Relaxed structures from a DFT study of CH3 adsorbed on Ru(0001)

They can include metastable forms and reference structures, such as a clean host or a free molecule. Learned potentials proposed many of the starting structures, and made any amorphous part.

A slab (CH3Ru64), relaxed in rev-vdW-DF2 with the first 32 atoms held:
68
Lattice="10.8425 0 0 -5.4212 9.3898 0 0 0 22.5" pbc="T T F"
Ru 0 1.565 6
Ru 2.711 1.565 6
Ru 5.421 1.565 6
Ru 8.132 1.565 6
Ru -1.355 3.912 6
Ru 1.355 3.912 6
Ru 4.066 3.912 6
Ru 6.777 3.912 6
Ru -2.711 6.26 6
Ru 0 6.26 6
Ru 2.711 6.26 6
Ru 5.421 6.26 6
Ru -4.066 8.607 6
Ru -1.355 8.607 6
Ru 1.355 8.607 6
Ru 4.066 8.607 6
Ru 1.355 0.783 8.138
Ru 4.066 0.783 8.138
Ru 6.777 0.783 8.138
Ru 9.487 0.783 8.138
Ru 0 3.13 8.138
Ru 2.711 3.13 8.138
Ru 5.421 3.13 8.138
Ru 8.132 3.13 8.138
Ru -1.355 5.477 8.138
Ru 1.355 5.477 8.138
Ru 4.066 5.477 8.138
Ru 6.777 5.477 8.138
Ru -2.711 7.825 8.138
Ru 0 7.825 8.138
Ru 2.711 7.825 8.138
Ru 5.421 7.825 8.138
Ru 4.073 8.603 10.243
Ru 0.005 1.562 10.271
Ru 2.718 1.561 10.267
Ru 5.429 1.561 10.268
Ru 8.142 1.563 10.27
Ru -1.348 3.909 10.265
Ru 1.362 3.909 10.274
Ru 4.074 3.908 10.267
Ru 6.785 3.908 10.273
Ru -2.702 6.255 10.266
Ru 0.007 6.255 10.265
Ru 2.715 6.257 10.271
Ru 5.431 6.256 10.271
Ru -4.058 8.601 10.271
Ru -1.347 8.602 10.273
Ru 1.362 8.6 10.27
Ru 1.388 0.798 12.324
Ru 4.069 0.774 12.331
Ru 6.755 0.795 12.324
Ru 0.004 3.133 12.329
Ru 2.712 3.129 12.33
Ru 5.43 3.131 12.331
Ru 8.136 3.131 12.328
Ru 4.069 5.441 12.324
Ru -1.354 5.476 12.333
Ru 1.355 5.472 12.329
Ru 6.784 5.473 12.328
Ru -2.703 7.821 12.328
Ru 0.001 7.821 12.328
Ru 9.491 0.776 12.371
Ru 2.717 7.825 12.371
Ru 5.423 7.824 12.371
C 4.078 8.6 14.037
H 9.499 0.248 14.472
H 3.174 8.088 14.471
H 4.968 8.08 14.487

A slab (CH3Ru64), relaxed in rev-vdW-DF2 with the first 32 atoms held:
68
Lattice="10.8425 0 0 -5.4212 9.3898 0 0 0 22.5" pbc="T T F"
Ru 0 1.565 6
Ru 2.711 1.565 6
Ru 5.421 1.565 6
Ru 8.132 1.565 6
Ru -1.355 3.912 6
Ru 1.355 3.912 6
Ru 4.066 3.912 6
Ru 6.777 3.912 6
Ru -2.711 6.26 6
Ru 0 6.26 6
Ru 2.711 6.26 6
Ru 5.421 6.26 6
Ru -4.066 8.607 6
Ru -1.355 8.607 6
Ru 1.355 8.607 6
Ru 4.066 8.607 6
Ru 1.355 0.783 8.138
Ru 4.066 0.783 8.138
Ru 6.777 0.783 8.138
Ru 9.487 0.783 8.138
Ru 0 3.13 8.138
Ru 2.711 3.13 8.138
Ru 5.421 3.13 8.138
Ru 8.132 3.13 8.138
Ru -1.355 5.477 8.138
Ru 1.355 5.477 8.138
Ru 4.066 5.477 8.138
Ru 6.777 5.477 8.138
Ru -2.711 7.825 8.138
Ru 0 7.825 8.138
Ru 2.711 7.825 8.138
Ru 5.421 7.825 8.138
Ru 0.007 1.561 10.266
Ru 2.722 1.563 10.268
Ru 5.428 1.552 10.264
Ru 8.135 1.564 10.268
Ru -1.353 3.91 10.268
Ru 1.368 3.909 10.268
Ru 4.068 3.906 10.27
Ru 6.79 3.905 10.267
Ru -2.696 6.261 10.264
Ru 0.008 6.251 10.274
Ru 2.709 6.261 10.261
Ru 5.428 6.261 10.27
Ru -4.059 8.598 10.268
Ru -1.352 8.605 10.272
Ru 1.367 8.605 10.274
Ru 4.075 8.598 10.268
Ru 1.357 0.782 12.329
Ru 4.065 0.773 12.33
Ru 6.784 0.773 12.33
Ru 9.489 0.78 12.329
Ru 0.003 3.13 12.329
Ru 2.683 3.106 12.331
Ru 8.167 3.11 12.329
Ru -1.343 5.476 12.33
Ru 1.35 5.475 12.33
Ru -2.703 7.83 12.33
Ru 0.005 7.822 12.333
Ru 2.71 7.831 12.33
Ru 5.428 7.861 12.331
Ru 5.426 3.149 12.355
Ru 4.087 5.465 12.357
Ru 6.763 5.463 12.355
C 5.418 4.697 14.046
H 5.417 3.663 14.484
H 4.522 5.215 14.485
H 6.314 5.214 14.483

A slab (CH3Ru64), relaxed in rev-vdW-DF2 with the first 32 atoms held:
68
Lattice="10.8425 0 0 -5.4212 9.3898 0 0 0 22.5" pbc="T T F"
Ru 0 1.565 6
Ru 2.711 1.565 6
Ru 5.421 1.565 6
Ru 8.132 1.565 6
Ru -1.355 3.912 6
Ru 1.355 3.912 6
Ru 4.066 3.912 6
Ru 6.777 3.912 6
Ru -2.711 6.26 6
Ru 0 6.26 6
Ru 2.711 6.26 6
Ru 5.421 6.26 6
Ru -4.066 8.607 6
Ru -1.355 8.607 6
Ru 1.355 8.607 6
Ru 4.066 8.607 6
Ru 1.355 0.783 8.138
Ru 4.066 0.783 8.138
Ru 6.777 0.783 8.138
Ru 9.487 0.783 8.138
Ru 0 3.13 8.138
Ru 2.711 3.13 8.138
Ru 5.421 3.13 8.138
Ru 8.132 3.13 8.138
Ru -1.355 5.477 8.138
Ru 1.355 5.477 8.138
Ru 4.066 5.477 8.138
Ru 6.777 5.477 8.138
Ru -2.711 7.825 8.138
Ru 0 7.825 8.138
Ru 2.711 7.825 8.138
Ru 5.421 7.825 8.138
Ru 6.784 3.908 10.243
Ru 0.008 1.56 10.266
Ru 2.718 1.56 10.265
Ru 5.425 1.562 10.271
Ru 8.142 1.561 10.271
Ru -1.347 3.906 10.271
Ru 1.363 3.907 10.273
Ru 4.072 3.906 10.269
Ru -2.706 6.258 10.271
Ru 0.007 6.256 10.267
Ru 2.718 6.256 10.268
Ru 5.431 6.258 10.269
Ru -4.058 8.604 10.265
Ru -1.349 8.604 10.274
Ru 1.363 8.603 10.267
Ru 4.075 8.603 10.273
Ru 6.779 0.747 12.324
Ru 1.357 0.782 12.333
Ru 4.066 0.778 12.329
Ru 9.495 0.778 12.328
Ru 0.008 3.126 12.328
Ru 2.711 3.126 12.327
Ru -1.323 5.493 12.324
Ru 1.358 5.47 12.331
Ru 4.044 5.49 12.323
Ru -2.707 7.828 12.329
Ru 0.002 7.824 12.33
Ru 2.719 7.826 12.331
Ru 5.425 7.827 12.328
Ru 5.427 3.129 12.371
Ru 8.134 3.129 12.369
Ru 6.78 5.473 12.371
C 6.785 3.908 14.031
H 5.886 3.391 14.469
H 7.679 3.392 14.478
H 6.784 4.946 14.468

A slab (CH3Ru64), relaxed in rev-vdW-DF2 with the first 32 atoms held:
68
Lattice="10.8425 0 0 -5.4212 9.3898 0 0 0 22.5" pbc="T T F"
Ru 0 1.565 6
Ru 2.711 1.565 6
Ru 5.421 1.565 6
Ru 8.132 1.565 6
Ru -1.355 3.912 6
Ru 1.355 3.912 6
Ru 4.066 3.912 6
Ru 6.777 3.912 6
Ru -2.711 6.26 6
Ru 0 6.26 6
Ru 2.711 6.26 6
Ru 5.421 6.26 6
Ru -4.066 8.607 6
Ru -1.355 8.607 6
Ru 1.355 8.607 6
Ru 4.066 8.607 6
Ru 1.355 0.783 8.138
Ru 4.066 0.783 8.138
Ru 6.777 0.783 8.138
Ru 9.487 0.783 8.138
Ru 0 3.13 8.138
Ru 2.711 3.13 8.138
Ru 5.421 3.13 8.138
Ru 8.132 3.13 8.138
Ru -1.355 5.477 8.138
Ru 1.355 5.477 8.138
Ru 4.066 5.477 8.138
Ru 6.777 5.477 8.138
Ru -2.711 7.825 8.138
Ru 0 7.825 8.138
Ru 2.711 7.825 8.138
Ru 5.421 7.825 8.138
Ru 0.011 1.563 10.268
Ru 2.717 1.552 10.264
Ru 5.425 1.564 10.268
Ru 8.139 1.561 10.266
Ru -1.343 3.909 10.268
Ru 1.358 3.906 10.27
Ru 4.079 3.905 10.267
Ru 6.779 3.91 10.268
Ru -2.703 6.251 10.274
Ru -0.001 6.261 10.261
Ru 2.717 6.261 10.27
Ru 5.436 6.261 10.264
Ru -4.062 8.605 10.272
Ru -1.344 8.605 10.274
Ru 1.364 8.598 10.268
Ru 4.073 8.598 10.268
Ru 1.355 0.772 12.33
Ru 4.074 0.773 12.33
Ru 6.779 0.78 12.329
Ru 9.489 0.781 12.329
Ru -0.028 3.106 12.331
Ru 5.457 3.109 12.329
Ru 8.135 3.129 12.329
Ru -1.361 5.475 12.33
Ru 6.789 5.476 12.33
Ru -2.706 7.822 12.333
Ru -0.001 7.831 12.33
Ru 5.429 7.83 12.33
Ru 2.717 7.861 12.331
Ru 2.716 3.148 12.355
Ru 1.377 5.465 12.358
Ru 4.053 5.463 12.355
C 2.709 4.695 14.046
H 2.711 3.661 14.485
H 1.818 5.214 14.491
H 3.61 5.212 14.476
